Relaxed structures: Ni3Sb with Co on 4 of 18 Ni sites and Pb on 2 of 6 Sb sites

The cell and atoms relaxed within their starting symmetry. The learned potential PET-MAD chose the sites of any additives.

The crystal (Co4Ni14Pb2Sb4), relaxed in r2SCAN:
24
Lattice="6.2158 -0.0318 0.0471 2.918 6.1562 -0.0106 0.37 1.4332 8.0949" pbc="T T T"
Co 4.055 4.459 0.203
Ni 2.078 2.81 0.456
Sb 5.668 2.466 1.029
Ni 3.653 0.841 1.085
Ni 1.09 0.582 1.517
Sb 8.229 5.079 1.863
Ni 5.596 4.843 2.124
Ni 3.631 3.206 2.417
Ni 7.34 2.91 2.931
Ni 5.432 1.134 3.253
Pb 2.731 0.983 3.589
Ni 3.635 5.435 3.806
Ni 7.329 5.186 4.329
Pb 5.289 3.493 4.487
Ni 2.609 3.335 4.972
Ni 0.736 1.608 5.229
Ni 4.385 1.292 5.703
Ni 5.381 5.776 5.96
Sb 2.748 5.6 6.234
Co 6.886 3.912 6.629
Co 4.439 3.663 7.047
Sb 2.401 1.966 7.202
Ni 5.956 1.69 7.641
Co 6.915 6.107 7.89
